Relaxed structures from a DFT study of Re on W's site in free-standing monolayer WSe2 (2H) under 4% biaxial tension

They can include metastable forms and reference structures, such as a clean host or a free molecule. Learned potentials proposed many of the starting structures, and made any amorphous part.

A slab (ReSe72W35, charge -1), relaxed in HSE06:
108
Lattice="20.5122 0 0 -10.2561 17.7641 0 0 0 19" pbc="T T F"
Se -0.002 1.969 7.927
Se 3.427 1.978 7.878
Se 6.841 1.971 7.889
Se 10.256 1.975 7.887
Se 13.671 1.971 7.891
Se 17.084 1.98 7.879
Se -1.711 4.947 7.884
Se 1.711 4.947 7.883
Se 5.128 4.939 7.889
Se 8.548 4.935 7.884
Se 11.965 4.935 7.885
Se 15.385 4.939 7.89
Se -3.418 7.901 7.883
Se 0 7.902 7.888
Se 3.419 7.901 7.883
Se 6.838 7.895 7.887
Se 10.256 7.894 7.884
Se 13.674 7.895 7.887
Se -5.122 10.853 7.883
Se -1.707 10.857 7.884
Se 1.708 10.857 7.884
Se 5.123 10.854 7.884
Se 8.543 10.854 7.89
Se 11.97 10.854 7.89
Se -6.828 13.808 7.884
Se -3.413 13.814 7.889
Se 0 13.815 7.884
Se 3.414 13.814 7.89
Se 6.829 13.81 7.885
Se 10.257 13.805 7.879
Se -8.552 16.778 7.927
Se -5.117 16.773 7.883
Se -1.704 16.774 7.883
Se 1.705 16.774 7.884
Se 5.117 16.773 7.886
Se 8.551 16.78 7.929
Re 0.001 0.001 9.5
W 3.453 0.016 9.499
W 17.058 0.019 9.501
W 1.741 2.982 9.499
W 5.126 2.96 9.499
W 8.549 2.964 9.499
W 11.963 2.964 9.5
W 15.386 2.96 9.501
W 18.769 2.984 9.5
W -3.415 5.935 9.5
W 0 5.925 9.499
W 3.416 5.934 9.499
W 6.841 5.921 9.499
W 10.256 5.921 9.499
W 13.671 5.922 9.5
W -5.126 8.883 9.5
W -1.712 8.888 9.5
W 1.712 8.888 9.5
W 5.126 8.883 9.5
W 8.549 8.879 9.5
W 11.964 8.879 9.5
W -6.825 11.839 9.5
W -3.415 11.838 9.5
W 0 11.843 9.5
W 3.416 11.838 9.5
W 6.825 11.839 9.5
W 10.256 11.844 9.5
W -5.125 14.802 9.5
W -1.703 14.803 9.5
W 1.703 14.803 9.5
W 5.125 14.802 9.501
W 8.545 14.764 9.501
W 11.968 14.763 9.5
W -3.41 17.755 9.499
W 0 17.762 9.5
W 3.409 17.755 9.501
Se -0.001 1.969 11.072
Se 3.427 1.978 11.12
Se 6.841 1.971 11.109
Se 10.256 1.975 11.113
Se 13.67 1.972 11.111
Se 17.084 1.981 11.122
Se -1.711 4.948 11.116
Se 1.711 4.946 11.115
Se 5.128 4.939 11.109
Se 8.548 4.935 11.114
Se 11.965 4.935 11.115
Se 15.385 4.94 11.11
Se -3.418 7.902 11.116
Se 0 7.902 11.11
Se 3.418 7.901 11.116
Se 6.838 7.894 11.112
Se 10.256 7.894 11.115
Se 13.674 7.895 11.112
Se -5.122 10.853 11.116
Se -1.707 10.857 11.115
Se 1.708 10.857 11.116
Se 5.123 10.853 11.116
Se 8.543 10.853 11.11
Se 11.97 10.853 11.109
Se -6.827 13.808 11.116
Se -3.413 13.814 11.111
Se 0 13.815 11.116
Se 3.413 13.813 11.112
Se 6.829 13.809 11.116
Se 10.257 13.805 11.122
Se -8.552 16.779 11.072
Se -5.118 16.773 11.115
Se -1.705 16.774 11.116
Se 1.704 16.774 11.117
Se 5.117 16.773 11.117
Se 8.552 16.78 11.073

A slab (ReSe72W35, charge -2, net moment 1 μB), relaxed in r2SCAN+rVV10:
108
Lattice="20.5869 0 0 -10.2934 17.8287 0 0 0 19" pbc="T T F"
Se 0.003 1.976 7.921
Se 3.442 1.987 7.88
Se 6.869 1.981 7.889
Se 10.297 1.983 7.886
Se 13.725 1.981 7.888
Se 17.152 1.986 7.88
Se -1.712 4.965 7.884
Se 1.719 4.964 7.884
Se 5.151 4.957 7.889
Se 8.582 4.954 7.885
Se 12.012 4.954 7.885
Se 15.444 4.957 7.888
Se -3.427 7.929 7.884
Se 0.004 7.931 7.887
Se 3.435 7.929 7.884
Se 6.866 7.925 7.886
Se 10.297 7.924 7.885
Se 13.728 7.925 7.886
Se -5.139 10.894 7.884
Se -1.71 10.897 7.884
Se 1.718 10.897 7.884
Se 5.147 10.894 7.884
Se 8.579 10.894 7.888
Se 12.015 10.894 7.888
Se -6.849 13.862 7.884
Se -3.422 13.865 7.887
Se 0.004 13.866 7.884
Se 3.43 13.865 7.887
Se 6.857 13.862 7.883
Se 10.297 13.859 7.88
Se -8.579 16.842 7.921
Se -5.133 16.834 7.884
Se -1.708 16.837 7.884
Se 1.716 16.837 7.884
Se 5.141 16.834 7.883
Se 8.587 16.843 7.921
Re 0.004 0.001 9.5
W 3.466 0.015 9.5
W 10.297 0 9.5
W 17.129 0.015 9.5
W 1.746 2.992 9.5
W 5.15 2.972 9.5
W 8.583 2.975 9.5
W 12.011 2.975 9.5
W 15.444 2.972 9.5
W 18.848 2.992 9.5
W 0.004 5.949 9.5
W 6.869 5.944 9.5
W 10.297 5.944 9.5
W 13.726 5.944 9.5
W -3.426 5.953 9.5
W 3.433 5.953 9.5
W -5.142 8.916 9.5
W -1.714 8.92 9.5
W 1.721 8.92 9.5
W 5.149 8.916 9.5
W 8.583 8.913 9.5
W 12.012 8.913 9.5
W -6.85 11.884 9.5
W -3.424 11.883 9.5
W 0.004 11.887 9.5
W 3.432 11.883 9.5
W 6.858 11.884 9.5
W 10.297 11.888 9.5
W 8.578 14.826 9.5
W 12.016 14.825 9.5
W -5.138 14.855 9.5
W -1.707 14.858 9.5
W 1.715 14.858 9.5
W 5.146 14.855 9.5
W -3.421 17.824 9.5
W 3.429 17.824 9.5
Se 0.003 1.976 11.078
Se 3.442 1.986 11.12
Se 6.869 1.981 11.112
Se 10.297 1.983 11.114
Se 13.725 1.981 11.112
Se 17.152 1.986 11.12
Se -1.712 4.964 11.117
Se 1.719 4.964 11.117
Se 5.151 4.957 11.112
Se 8.583 4.954 11.116
Se 12.012 4.954 11.115
Se 15.444 4.957 11.112
Se -3.428 7.929 11.116
Se 0.004 7.931 11.113
Se 3.435 7.929 11.116
Se 6.867 7.925 11.114
Se 10.297 7.924 11.116
Se 13.728 7.925 11.114
Se -5.139 10.894 11.116
Se -1.71 10.897 11.116
Se 1.718 10.897 11.116
Se 5.147 10.894 11.116
Se 8.579 10.895 11.112
Se 12.015 10.895 11.112
Se -6.849 13.862 11.116
Se -3.422 13.865 11.113
Se 0.004 13.866 11.116
Se 3.43 13.865 11.113
Se 6.857 13.863 11.116
Se 10.297 13.859 11.12
Se -8.579 16.842 11.078
Se -5.133 16.834 11.117
Se -1.708 16.837 11.116
Se 1.716 16.837 11.116
Se 5.141 16.834 11.116
Se 8.587 16.843 11.078

A slab (ReSe72W35, charge -2, net moment 3 μB), relaxed in r2SCAN+rVV10:
108
Lattice="20.5869 0 0 -10.2934 17.8287 0 0 0 19" pbc="T T F"
Se 3.423 1.982 7.887
Se 6.856 1.978 7.889
Se 10.294 1.98 7.887
Se 13.732 1.979 7.888
Se 17.165 1.982 7.887
Se 0 2.071 7.851
Se -1.719 4.98 7.887
Se 1.72 4.979 7.888
Se 5.146 4.955 7.885
Se 8.577 4.95 7.885
Se 12.011 4.95 7.885
Se 15.442 4.955 7.884
Se -3.432 7.936 7.885
Se 0 7.945 7.883
Se 3.433 7.936 7.885
Se 6.862 7.922 7.884
Se 10.294 7.918 7.885
Se 13.726 7.922 7.884
Se -5.144 10.895 7.884
Se -1.715 10.905 7.884
Se 1.716 10.905 7.884
Se 5.145 10.895 7.883
Se 8.574 10.884 7.885
Se 12.014 10.884 7.885
Se 10.294 13.837 7.88
Se -6.855 13.854 7.873
Se -3.433 13.871 7.887
Se 0 13.873 7.886
Se 3.434 13.871 7.887
Se 6.855 13.854 7.874
Se -8.637 16.849 7.94
Se -5.159 16.833 7.882
Se -1.719 16.841 7.885
Se 1.72 16.84 7.885
Se 5.159 16.833 7.881
Se 8.636 16.848 7.939
W 3.436 0.003 9.5
W 10.294 -0.002 9.501
W 17.151 0.002 9.5
Re -0.001 0.187 9.5
W -1.705 2.997 9.5
W 1.706 2.996 9.5
W 5.138 2.975 9.501
W 8.575 2.971 9.501
W 12.013 2.971 9.5
W 15.449 2.976 9.5
W 6.861 5.943 9.501
W 10.294 5.939 9.501
W 13.727 5.943 9.501
W -3.436 5.957 9.5
W 0 5.972 9.5
W 3.437 5.957 9.501
W -5.149 8.918 9.501
W -1.716 8.929 9.501
W 1.717 8.928 9.501
W 5.149 8.918 9.501
W 8.577 8.907 9.501
W 12.011 8.907 9.501
W -6.856 11.881 9.501
W -3.431 11.889 9.501
W 0 11.892 9.501
W 3.432 11.889 9.501
W 6.857 11.881 9.501
W 10.294 11.866 9.501
W 8.576 14.787 9.501
W 12.012 14.788 9.501
W -5.156 14.855 9.501
W -1.717 14.862 9.501
W 1.717 14.861 9.501
W 5.156 14.855 9.501
W -3.441 17.822 9.501
W 3.442 17.822 9.5
Se 3.423 1.982 11.114
Se 6.856 1.979 11.113
Se 10.294 1.98 11.114
Se 13.732 1.979 11.112
Se 17.165 1.982 11.114
Se 0 2.07 11.149
Se -1.719 4.98 11.113
Se 1.719 4.979 11.113
Se 5.146 4.955 11.117
Se 8.577 4.95 11.116
Se 12.011 4.95 11.116
Se 15.442 4.955 11.117
Se -3.432 7.935 11.116
Se 0.001 7.944 11.118
Se 3.433 7.935 11.117
Se 6.862 7.922 11.117
Se 10.294 7.918 11.116
Se 13.726 7.922 11.117
Se -5.144 10.895 11.118
Se -1.715 10.905 11.118
Se 1.716 10.905 11.118
Se 5.145 10.895 11.118
Se 8.574 10.884 11.117
Se 12.014 10.884 11.116
Se 10.294 13.837 11.122
Se -6.855 13.854 11.128
Se -3.433 13.871 11.114
Se 0 13.873 11.116
Se 3.434 13.871 11.115
Se 6.855 13.854 11.128
Se -8.637 16.849 11.061
Se -5.159 16.834 11.12
Se -1.719 16.841 11.116
Se 1.72 16.841 11.116
Se 5.159 16.834 11.119
Se 8.637 16.848 11.061

A slab (ReSe72W35, charge -2, net moment 1 μB), relaxed in r2SCAN+rVV10:
108
Lattice="20.5869 0 0 -10.2934 17.8287 0 0 0 19" pbc="T T F"
Se 0 1.977 7.922
Se 3.438 1.988 7.88
Se 6.865 1.982 7.888
Se 10.293 1.984 7.886
Se 13.722 1.982 7.888
Se 17.149 1.988 7.88
Se -1.715 4.967 7.883
Se 1.716 4.967 7.883
Se 5.147 4.958 7.888
Se 8.579 4.955 7.885
Se 12.008 4.955 7.885
Se 15.44 4.958 7.888
Se -3.431 7.931 7.884
Se 0 7.933 7.887
Se 3.431 7.931 7.884
Se 6.863 7.925 7.886
Se 10.294 7.925 7.885
Se 13.724 7.926 7.886
Se -5.142 10.895 7.884
Se -1.714 10.899 7.884
Se 1.714 10.899 7.884
Se 5.143 10.895 7.884
Se 8.575 10.895 7.888
Se 12.012 10.895 7.888
Se -6.852 13.863 7.884
Se -3.426 13.866 7.887
Se 0 13.868 7.884
Se 3.426 13.866 7.887
Se 6.852 13.863 7.883
Se 10.294 13.859 7.88
Se -8.583 16.841 7.921
Se -5.138 16.836 7.884
Se -1.712 16.839 7.884
Se 1.712 16.839 7.884
Se 5.138 16.836 7.883
Se 8.584 16.841 7.921
Re 0.001 0 9.5
W 3.46 0.016 9.5
W 10.294 0.002 9.5
W 17.127 0.016 9.5
W 1.743 2.995 9.5
W 5.146 2.973 9.5
W 8.58 2.976 9.5
W 12.007 2.976 9.5
W 15.441 2.974 9.5
W 18.844 2.995 9.5
W 6.865 5.945 9.5
W 10.294 5.945 9.5
W 13.722 5.945 9.5
W -3.429 5.954 9.5
W 0 5.951 9.5
W 3.429 5.954 9.5
W -5.146 8.917 9.5
W -1.717 8.921 9.5
W 1.717 8.921 9.5
W 5.146 8.917 9.5
W 8.579 8.914 9.5
W 12.008 8.914 9.5
W -6.853 11.885 9.5
W -3.428 11.884 9.5
W 0 11.889 9.5
W 3.428 11.884 9.5
W 6.854 11.885 9.5
W 10.294 11.888 9.5
W 8.575 14.823 9.5
W 12.012 14.823 9.5
W -5.141 14.857 9.5
W -1.711 14.859 9.5
W 1.711 14.859 9.5
W 5.142 14.857 9.5
W -3.425 17.826 9.5
W 3.425 17.826 9.5
Se 0 1.977 11.078
Se 3.438 1.988 11.12
Se 6.866 1.982 11.112
Se 10.294 1.984 11.114
Se 13.722 1.982 11.112
Se 17.149 1.988 11.12
Se -1.715 4.966 11.117
Se 1.716 4.966 11.117
Se 5.147 4.958 11.112
Se 8.579 4.955 11.115
Se 12.008 4.955 11.115
Se 15.44 4.958 11.112
Se -3.431 7.931 11.116
Se 0 7.933 11.113
Se 3.431 7.931 11.116
Se 6.863 7.926 11.114
Se 10.294 7.925 11.115
Se 13.724 7.926 11.114
Se -5.143 10.895 11.116
Se -1.714 10.899 11.116
Se 1.714 10.899 11.116
Se 5.143 10.895 11.116
Se 8.575 10.895 11.111
Se 12.012 10.895 11.112
Se -6.852 13.863 11.117
Se -3.425 13.866 11.113
Se 0 13.868 11.116
Se 3.426 13.866 11.112
Se 6.852 13.863 11.116
Se 10.294 13.859 11.12
Se -8.583 16.841 11.079
Se -5.138 16.836 11.116
Se -1.712 16.839 11.116
Se 1.712 16.839 11.116
Se 5.138 16.836 11.116
Se 8.584 16.842 11.078

A slab (ReSe72W35, charge -1), relaxed in HSE06:
108
Lattice="20.5122 0 0 -10.2561 17.7641 0 0 0 19" pbc="T T F"
Se 0 2.098 7.849
Se 3.391 1.981 7.888
Se 6.822 1.969 7.889
Se 10.256 1.969 7.884
Se 13.691 1.969 7.889
Se 17.121 1.981 7.888
Se 5.119 4.934 7.884
Se 8.543 4.923 7.886
Se 11.969 4.923 7.885
Se 15.393 4.934 7.884
Se -1.711 4.986 7.882
Se 1.712 4.986 7.882
Se -3.416 7.913 7.882
Se 0 7.928 7.88
Se 3.416 7.913 7.882
Se 6.832 7.883 7.886
Se 10.256 7.877 7.883
Se 13.681 7.883 7.886
Se -5.117 10.849 7.878
Se 5.117 10.849 7.878
Se 8.531 10.829 7.893
Se 11.981 10.829 7.893
Se -1.708 10.872 7.883
Se 1.708 10.872 7.883
Se 10.256 13.742 7.865
Se -6.821 13.787 7.865
Se -3.425 13.824 7.891
Se 0 13.828 7.882
Se 3.425 13.824 7.891
Se 6.821 13.787 7.865
Se -5.167 16.78 7.886
Se -1.72 16.781 7.886
Se 1.719 16.781 7.886
Se 5.167 16.78 7.886
Se -8.648 16.756 7.97
Se 8.648 16.756 7.969
W 3.386 0.006 9.5
W 10.256 0 9.5
W 17.127 0.005 9.5
Re 0 0.257 9.5
W -1.688 3.022 9.5
W 1.688 3.021 9.5
W 5.108 2.962 9.5
W 8.543 2.951 9.5
W 11.97 2.951 9.5
W 15.404 2.962 9.5
W -3.421 5.947 9.5
W 3.421 5.947 9.5
W 6.831 5.91 9.5
W 10.256 5.908 9.5
W 13.682 5.91 9.5
W 0 5.966 9.5
W -5.122 8.885 9.5
W -1.708 8.902 9.5
W 1.708 8.902 9.5
W 5.123 8.885 9.5
W 8.545 8.856 9.5
W 11.967 8.856 9.5
W -6.809 11.832 9.5
W -3.419 11.842 9.5
W 3.419 11.842 9.5
W 6.809 11.832 9.5
W 10.256 11.807 9.5
W 0 11.859 9.5
W 8.553 14.655 9.5
W 11.96 14.656 9.5
W -5.151 14.801 9.5
W -1.707 14.81 9.5
W 1.708 14.81 9.5
W 5.151 14.801 9.5
W -3.439 17.759 9.5
W 3.439 17.759 9.5
Se -8.648 16.756 11.03
Se 8.648 16.756 11.03
Se 3.391 1.981 11.112
Se 6.822 1.969 11.111
Se 10.256 1.969 11.116
Se 13.691 1.969 11.111
Se 17.121 1.981 11.112
Se 5.119 4.934 11.116
Se 8.543 4.923 11.114
Se 11.969 4.923 11.114
Se 15.393 4.934 11.116
Se -1.711 4.986 11.118
Se 1.711 4.986 11.118
Se -3.416 7.913 11.118
Se 0 7.928 11.12
Se 3.416 7.913 11.118
Se 6.832 7.883 11.114
Se 10.256 7.877 11.117
Se 13.681 7.883 11.114
Se -5.117 10.849 11.122
Se 5.117 10.849 11.122
Se 8.531 10.829 11.107
Se 11.981 10.829 11.107
Se -1.707 10.872 11.117
Se 1.708 10.872 11.117
Se 10.256 13.742 11.135
Se -6.821 13.787 11.135
Se -3.425 13.824 11.109
Se 0 13.828 11.118
Se 3.425 13.824 11.108
Se 6.821 13.787 11.135
Se -5.167 16.78 11.114
Se -1.719 16.781 11.114
Se 1.72 16.781 11.113
Se 5.167 16.78 11.113
Se 0 2.098 11.151

A slab (ReSe72W35, charge +1), relaxed in rev-vdW-DF2:
108
Lattice="20.6193 0 0 -10.3097 17.8569 0 0 0 19" pbc="T T F"
Se 0.001 1.969 7.879
Se 3.438 1.984 7.863
Se 6.874 1.985 7.862
Se 10.31 1.986 7.862
Se 13.745 1.987 7.863
Se 17.181 1.985 7.864
Se -1.718 4.959 7.865
Se 1.717 4.96 7.864
Se 5.157 4.96 7.861
Se 8.592 4.96 7.862
Se 12.027 4.961 7.862
Se 15.461 4.96 7.863
Se -3.438 7.934 7.864
Se 0 7.936 7.863
Se 3.438 7.934 7.864
Se 6.875 7.935 7.862
Se 10.309 7.935 7.862
Se 13.744 7.935 7.862
Se -5.158 10.912 7.863
Se -1.719 10.912 7.864
Se 1.72 10.912 7.864
Se 5.158 10.913 7.864
Se 8.592 10.911 7.862
Se 12.026 10.91 7.862
Se -6.873 13.889 7.863
Se -3.436 13.889 7.863
Se 0.001 13.89 7.864
Se 3.438 13.89 7.864
Se 6.874 13.891 7.865
Se 10.31 13.887 7.863
Se -8.605 16.873 7.879
Se -5.155 16.864 7.862
Se -1.718 16.867 7.864
Se 1.721 16.868 7.865
Se 5.157 16.866 7.864
Se 8.605 16.874 7.88
Re 0 0.001 9.501
W 3.436 -0.001 9.5
W 6.871 0.003 9.499
W 10.31 0.004 9.499
W 13.75 0.005 9.501
W 17.186 0.001 9.502
W -1.716 2.973 9.501
W 1.717 2.974 9.501
W 5.156 2.977 9.499
W 8.592 2.977 9.499
W 12.027 2.977 9.5
W 15.463 2.977 9.501
W 3.439 5.947 9.5
W 17.179 5.948 9.5
W 0 5.951 9.5
W 6.874 5.952 9.499
W 10.309 5.952 9.499
W 13.744 5.952 9.5
W -1.719 8.926 9.5
W 1.719 8.926 9.5
W 5.158 8.927 9.499
W 8.592 8.927 9.499
W 12.026 8.927 9.499
W 15.461 8.927 9.499
W -3.439 11.904 9.499
W 0 11.905 9.499
W 3.44 11.905 9.5
W 6.878 11.905 9.5
W 10.309 11.904 9.5
W 13.741 11.904 9.499
W -8.593 14.882 9.5
W -5.156 14.881 9.499
W -1.719 14.882 9.499
W 1.72 14.883 9.5
W 5.157 14.884 9.501
W 8.594 14.884 9.501
Se 0.001 1.969 11.123
Se 3.439 1.985 11.136
Se 6.875 1.986 11.136
Se 10.309 1.986 11.137
Se 13.744 1.987 11.138
Se 17.181 1.986 11.139
Se -1.718 4.96 11.136
Se 1.717 4.96 11.136
Se 5.157 4.96 11.137
Se 8.592 4.961 11.136
Se 12.026 4.961 11.136
Se 15.461 4.961 11.138
Se -3.439 7.935 11.135
Se 0 7.937 11.136
Se 3.438 7.934 11.135
Se 6.875 7.935 11.136
Se 10.309 7.935 11.136
Se 13.744 7.936 11.136
Se -5.157 10.912 11.135
Se -1.719 10.912 11.135
Se 1.72 10.912 11.135
Se 5.158 10.912 11.136
Se 8.592 10.91 11.137
Se 12.026 10.91 11.136
Se -6.873 13.889 11.136
Se -3.436 13.888 11.135
Se 0.001 13.89 11.135
Se 3.438 13.889 11.136
Se 6.874 13.89 11.137
Se 10.31 13.886 11.138
Se -8.604 16.872 11.121
Se -5.154 16.864 11.136
Se -1.718 16.867 11.135
Se 1.72 16.868 11.136
Se 5.156 16.866 11.138
Se 8.606 16.873 11.123

A slab (ReSe72W35, net moment 1 μB), relaxed in rev-vdW-DF2:
108
Lattice="20.6193 0 0 -10.3097 17.8569 0 0 0 19" pbc="T T F"
Se 0 1.975 7.892
Se 3.443 1.989 7.861
Se 6.876 1.985 7.867
Se 10.31 1.985 7.865
Se 13.743 1.985 7.867
Se 17.176 1.989 7.861
Se -1.719 4.966 7.865
Se 1.719 4.966 7.865
Se 5.157 4.963 7.866
Se 8.593 4.961 7.865
Se 12.027 4.961 7.865
Se 15.462 4.963 7.867
Se -3.437 7.938 7.865
Se 0 7.939 7.867
Se 3.437 7.938 7.865
Se 6.874 7.936 7.866
Se 10.31 7.934 7.865
Se 13.745 7.936 7.866
Se -5.154 10.911 7.865
Se -1.718 10.913 7.866
Se 1.718 10.913 7.866
Se 5.154 10.911 7.865
Se 8.59 10.909 7.867
Se 12.029 10.909 7.867
Se -6.869 13.886 7.865
Se -3.435 13.888 7.868
Se 0 13.889 7.866
Se 3.435 13.888 7.868
Se 6.869 13.886 7.865
Se 10.31 13.88 7.861
Se -8.601 16.869 7.892
Se -5.151 16.863 7.865
Se -1.717 16.865 7.865
Se 1.717 16.865 7.865
Se 5.151 16.863 7.865
Se 8.601 16.869 7.892
Re -0.001 0.001 9.5
W 3.45 0.011 9.5
W 6.875 0 9.5
W 10.31 0.002 9.5
W 13.744 0 9.5
W 17.169 0.011 9.5
W 1.735 2.985 9.5
W 5.157 2.977 9.5
W 8.593 2.978 9.5
W 12.026 2.978 9.5
W 15.463 2.978 9.5
W 18.885 2.984 9.5
W -3.437 5.955 9.5
W 0 5.953 9.5
W 3.437 5.955 9.5
W 6.876 5.952 9.5
W 10.31 5.952 9.5
W 13.744 5.952 9.5
W -5.156 8.928 9.5
W -1.72 8.93 9.5
W 1.72 8.93 9.5
W 5.156 8.928 9.5
W 8.593 8.925 9.5
W 12.027 8.925 9.5
W -6.871 11.903 9.5
W -3.437 11.903 9.5
W 0 11.905 9.5
W 3.437 11.903 9.5
W 6.871 11.902 9.5
W 10.31 11.902 9.5
W -5.155 14.881 9.5
W -1.717 14.882 9.5
W 1.717 14.882 9.5
W 5.155 14.881 9.5
W 8.594 14.862 9.5
W 12.026 14.862 9.5
Se 0 1.975 11.108
Se 3.443 1.989 11.139
Se 6.876 1.985 11.133
Se 10.31 1.985 11.134
Se 13.743 1.985 11.133
Se 17.176 1.989 11.139
Se -1.719 4.966 11.135
Se 1.719 4.966 11.135
Se 5.157 4.963 11.133
Se 8.593 4.961 11.135
Se 12.027 4.961 11.135
Se 15.462 4.963 11.133
Se -3.437 7.938 11.135
Se 0 7.939 11.132
Se 3.438 7.938 11.135
Se 6.874 7.936 11.134
Se 10.31 7.934 11.135
Se 13.745 7.936 11.134
Se -5.154 10.911 11.135
Se -1.718 10.913 11.134
Se 1.718 10.913 11.134
Se 5.154 10.911 11.135
Se 8.59 10.909 11.133
Se 12.029 10.909 11.133
Se -6.869 13.886 11.135
Se -3.435 13.888 11.132
Se 0 13.889 11.134
Se 3.435 13.888 11.132
Se 6.869 13.886 11.135
Se 10.31 13.88 11.139
Se -8.601 16.869 11.108
Se -5.151 16.863 11.135
Se -1.717 16.865 11.135
Se 1.717 16.865 11.135
Se 5.151 16.863 11.135
Se 8.601 16.869 11.108

A slab (ReSe72W35, charge -1), relaxed in rev-vdW-DF2:
108
Lattice="20.6193 0 0 -10.3097 17.8569 0 0 0 19" pbc="T T F"
Se 0 1.979 7.903
Se 3.444 1.989 7.862
Se 6.877 1.983 7.871
Se 10.31 1.985 7.869
Se 13.743 1.983 7.871
Se 17.176 1.988 7.862
Se -1.719 4.97 7.866
Se 1.719 4.971 7.866
Se 5.155 4.964 7.871
Se 8.592 4.961 7.867
Se 12.027 4.961 7.867
Se 15.464 4.964 7.871
Se -3.437 7.941 7.866
Se 0 7.942 7.87
Se 3.436 7.941 7.866
Se 6.874 7.936 7.869
Se 10.31 7.936 7.867
Se 13.746 7.936 7.869
Se -5.151 10.91 7.866
Se -1.717 10.913 7.867
Se 1.717 10.913 7.867
Se 5.151 10.91 7.866
Se 8.588 10.91 7.871
Se 12.031 10.91 7.871
Se -6.865 13.883 7.866
Se -3.432 13.886 7.87
Se 0 13.888 7.867
Se 3.432 13.886 7.87
Se 6.865 13.883 7.866
Se 10.31 13.88 7.862
Se -8.598 16.868 7.903
Se -5.146 16.861 7.866
Se -1.715 16.863 7.866
Se 1.715 16.863 7.866
Se 5.147 16.861 7.866
Se 8.598 16.868 7.903
Re 0 0.002 9.5
W 3.465 0.014 9.5
W 10.31 -0.001 9.5
W 17.155 0.014 9.5
W 1.745 2.995 9.5
W 5.154 2.976 9.5
W 8.593 2.979 9.5
W 12.027 2.979 9.5
W 15.465 2.976 9.5
W 18.875 2.995 9.5
W -3.435 5.962 9.5
W 0 5.955 9.5
W 3.434 5.962 9.5
W 6.876 5.952 9.5
W 10.31 5.952 9.5
W 13.743 5.952 9.5
W -5.153 8.929 9.5
W -1.721 8.933 9.5
W 1.721 8.933 9.5
W 5.153 8.929 9.5
W 8.593 8.926 9.5
W 12.027 8.926 9.5
W -6.864 11.902 9.5
W -3.434 11.9 9.5
W 0 11.905 9.5
W 3.434 11.9 9.5
W 6.864 11.902 9.5
W 10.31 11.905 9.5
W 8.588 14.848 9.5
W 12.031 14.848 9.5
W -5.152 14.88 9.5
W -1.713 14.881 9.5
W 1.713 14.881 9.5
W 5.152 14.88 9.5
W -3.43 17.851 9.5
W 3.43 17.851 9.5
Se 0 1.979 11.097
Se 3.444 1.989 11.138
Se 6.877 1.983 11.129
Se 10.31 1.985 11.131
Se 13.743 1.983 11.129
Se 17.176 1.988 11.137
Se -1.719 4.97 11.134
Se 1.719 4.971 11.134
Se 5.155 4.964 11.129
Se 8.592 4.961 11.133
Se 12.027 4.961 11.133
Se 15.464 4.964 11.129
Se -3.437 7.941 11.134
Se 0 7.942 11.13
Se 3.436 7.941 11.134
Se 6.874 7.936 11.131
Se 10.31 7.936 11.133
Se 13.746 7.936 11.131
Se -5.151 10.91 11.134
Se -1.717 10.913 11.133
Se 1.717 10.913 11.133
Se 5.151 10.91 11.134
Se 8.588 10.91 11.129
Se 12.031 10.91 11.129
Se -6.865 13.883 11.134
Se -3.432 13.886 11.13
Se 0 13.888 11.133
Se 3.432 13.886 11.13
Se 6.865 13.883 11.134
Se 10.31 13.88 11.137
Se -8.598 16.868 11.097
Se -5.146 16.861 11.134
Se -1.715 16.863 11.134
Se 1.715 16.863 11.134
Se 5.146 16.861 11.134
Se 8.598 16.868 11.096
